Relaxed surfaces of Pt4GaCu3 (I4/mmm)

Miller indices refer to the conventional cell with roughly a = 5.5 Å, c = 7.2 Å. A slab's termination, or an adsorbate's site, needn't be the most stable one. Unless it was free, the lattice is the bulk crystal's, which may come from another functional.

A (101) slab (6 Cu, 2 Ga and 8 Pt atoms), relaxed in RPBE with the first 8 atoms held:
16
Lattice="5.3804 0 0 2.383 4.824 0 0 0 20.8948" pbc="T T F"
Ga 3.038 1.888 5.819
Cu 6.928 4.305 5.844
Pt 5.715 1.885 5.892
Pt 4.221 4.289 5.892
Cu 0.615 0.382 8.085
Pt 3.305 0.382 8.085
Pt 1.806 2.794 8.085
Cu 4.496 2.794 8.085
Cu 2.044 1.27 10.265
Pt 4.718 1.258 10.308
Pt 3.218 3.673 10.308
Ga 5.929 3.684 10.277
Pt 6.284 2.248 12.434
Pt 4.799 4.639 12.434
Cu 3.564 2.214 12.547
Cu 7.494 4.656 12.587

A (101) slab with O added as an adsorbate (6 Cu, 2 Ga, 1 O and 8 Pt atoms), relaxed in RPBE with the first 8 atoms held:
17
Lattice="5.3804 0 0 2.383 4.824 0 0 0 20.8948" pbc="T T F"
Ga 3.038 1.888 5.819
Cu 6.928 4.305 5.844
Pt 5.715 1.885 5.892
Pt 4.221 4.289 5.892
Cu 0.615 0.382 8.085
Pt 3.305 0.382 8.085
Pt 1.806 2.794 8.085
Cu 4.496 2.794 8.085
Cu 2.048 1.227 10.222
Ga 5.872 3.728 10.246
Pt 4.74 1.284 10.299
Pt 3.18 3.661 10.419
Pt 6.406 2.374 12.317
Pt 4.784 4.696 12.469
Cu 3.705 2.356 12.707
Cu 7.587 4.784 12.701
O 3.759 0.728 13.705

A (101) slab with O added as an adsorbate (6 Cu, 2 Ga, 1 O and 8 Pt atoms), relaxed in RPBE with the first 8 atoms held:
17
Lattice="5.3804 0 0 2.383 4.824 0 0 0 20.8948" pbc="T T F"
Cu 3.621 2.25 5.841
Cu 7.547 4.69 5.807
Pt 6.339 2.283 5.928
Pt 4.855 4.672 5.928
Cu 2.113 1.313 8.085
Pt 4.803 1.313 8.085
Pt 3.305 3.725 8.085
Ga 5.995 3.725 8.085
Pt 3.332 0.407 10.291
Cu 0.643 0.459 10.272
Cu 4.566 2.768 10.27
Pt 1.883 2.857 10.342
Pt 4.143 4.21 12.367
Pt 5.835 1.924 12.536
Ga 2.954 1.888 12.639
Cu 6.863 4.267 12.627
O 4.33 1.065 13.688

A (101) slab with O added as an adsorbate (6 Cu, 2 Ga, 1 O and 8 Pt atoms), relaxed in RPBE with the first 8 atoms held:
17
Lattice="5.3804 0 0 2.383 4.824 0 0 0 20.8948" pbc="T T F"
Ga 3.038 1.888 5.819
Cu 6.928 4.305 5.844
Pt 5.715 1.885 5.892
Pt 4.221 4.289 5.892
Cu 0.615 0.382 8.085
Pt 3.305 0.382 8.085
Pt 1.806 2.794 8.085
Cu 4.496 2.794 8.085
Cu 2.062 1.281 10.292
Pt 4.753 1.257 10.316
Pt 3.232 3.705 10.315
Ga 5.93 3.684 10.263
Cu 3.56 2.211 12.5
Pt 6.298 2.229 12.493
Pt 4.786 4.659 12.493
Cu 7.579 4.71 12.744
O 6.186 3.845 13.767

A (101) slab with OH added as an adsorbate (6 Cu, 2 Ga, 1 H, 1 O and 8 Pt atoms), relaxed in RPBE with the first 8 atoms held:
18
Lattice="5.3804 0 0 2.383 4.824 0 0 0 20.8948" pbc="T T F"
Ga 3.038 1.888 5.819
Cu 6.928 4.305 5.844
Pt 5.715 1.885 5.892
Pt 4.221 4.289 5.892
Cu 0.615 0.382 8.085
Pt 3.305 0.382 8.085
Pt 1.806 2.794 8.085
Cu 4.496 2.794 8.085
Cu 2.024 1.275 10.218
Ga 5.925 3.695 10.249
Pt 3.192 3.677 10.327
Pt 4.718 1.284 10.376
Pt 4.82 4.665 12.346
Pt 6.276 2.25 12.406
Cu 3.644 2.198 12.63
Cu 7.477 4.748 12.659
O 2.292 3.136 13.936
H 1.921 2.936 14.812

A (101) slab with OH added as an adsorbate (6 Cu, 2 Ga, 1 H, 1 O and 8 Pt atoms), relaxed in RPBE with the first 8 atoms held:
18
Lattice="5.3804 0 0 2.383 4.824 0 0 0 20.8948" pbc="T T F"
Ga 3.038 1.888 5.819
Cu 6.928 4.305 5.844
Pt 5.715 1.885 5.892
Pt 4.221 4.289 5.892
Cu 0.615 0.382 8.085
Pt 3.305 0.382 8.085
Pt 1.806 2.794 8.085
Cu 4.496 2.794 8.085
Cu 2.079 1.262 10.265
Pt 4.737 1.254 10.283
Pt 3.249 3.714 10.34
Ga 5.954 3.684 10.303
Pt 6.233 2.124 12.391
Cu 3.502 2.174 12.455
Pt 4.78 4.532 12.493
Cu 7.517 4.514 12.707
O 6.152 4.661 14.191
H 3.757 0.73 14.581

A (101) slab with OH added as an adsorbate (6 Cu, 2 Ga, 1 H, 1 O and 8 Pt atoms), relaxed in RPBE with the first 8 atoms held:
18
Lattice="5.3804 0 0 2.383 4.824 0 0 0 20.8948" pbc="T T F"
Cu 3.621 2.25 5.841
Cu 7.547 4.69 5.807
Pt 6.339 2.283 5.928
Pt 4.855 4.672 5.928
Cu 2.113 1.313 8.085
Pt 4.803 1.313 8.085
Pt 3.305 3.725 8.085
Ga 5.995 3.725 8.085
Cu 0.714 0.454 10.223
Cu 4.582 2.86 10.227
Pt 3.431 0.416 10.309
Pt 1.949 2.844 10.397
Pt 5.535 1.863 12.372
Pt 4.251 4.427 12.385
Ga 2.99 1.89 12.747
Cu 6.881 4.269 12.693
O 2.411 3.073 14.235
H 3.141 3.447 14.764

A (101) slab with OH added as an adsorbate (6 Cu, 2 Ga, 1 H, 1 O and 8 Pt atoms), relaxed in RPBE with the first 8 atoms held:
18
Lattice="5.3804 0 0 2.383 4.824 0 0 0 20.8948" pbc="T T F"
Cu 3.621 2.25 5.841
Cu 7.547 4.69 5.807
Pt 6.339 2.283 5.928
Pt 4.855 4.672 5.928
Cu 2.113 1.313 8.085
Pt 4.803 1.313 8.085
Pt 3.305 3.725 8.085
Ga 5.995 3.725 8.085
Cu 0.664 0.413 10.275
Pt 3.362 0.433 10.281
Pt 1.877 2.823 10.281
Cu 4.538 2.82 10.29
Pt 5.772 1.913 12.427
Pt 4.271 4.328 12.427
Cu 6.97 4.331 12.484
Ga 3.076 1.912 12.956
O 3.197 1.987 14.809
H 2.463 1.53 15.255
